Relaxed structures: Bi2Te2S on GaSe

In the stack, the two sheets are strained by up to about 3% to share a cell.

The stack (Bi6Ga8S3Se8Te6), relaxed in r2SCAN+rVV10:
31
Lattice="7.4257 0 0 -3.7128 6.4308 0 0 0 29.4118" pbc="T T F"
Se 0.001 2.144 6.987
Se 3.713 2.144 6.984
Se -1.856 5.358 6.984
Se 1.854 5.36 6.985
Ga 3.711 0.001 8.165
Ga 1.858 3.217 8.165
Ga 5.569 3.215 8.165
Ga -3.713 6.43 8.164
Ga 3.708 0.003 10.594
Ga 1.862 3.217 10.592
Ga 5.567 3.214 10.593
Ga 3.713 6.427 10.592
Se 0.01 2.142 11.762
Se 3.714 2.145 11.785
Se -1.86 5.352 11.777
Se 1.848 5.366 11.772
Te 2.79 0.177 15.38
Te -0.941 2.315 15.39
Te 2.793 4.449 15.383
Bi 0.31 0.169 17.149
Bi 4.023 2.314 17.149
Bi 0.309 4.458 17.149
S 5.264 0.166 18.889
S 1.542 2.314 18.887
S -2.159 4.461 18.885
Bi 2.785 0.17 20.629
Bi -0.927 2.313 20.628
Bi 2.784 4.458 20.628
Te 0.309 0.17 22.39
Te 4.023 2.314 22.391
Te 0.31 4.457 22.39
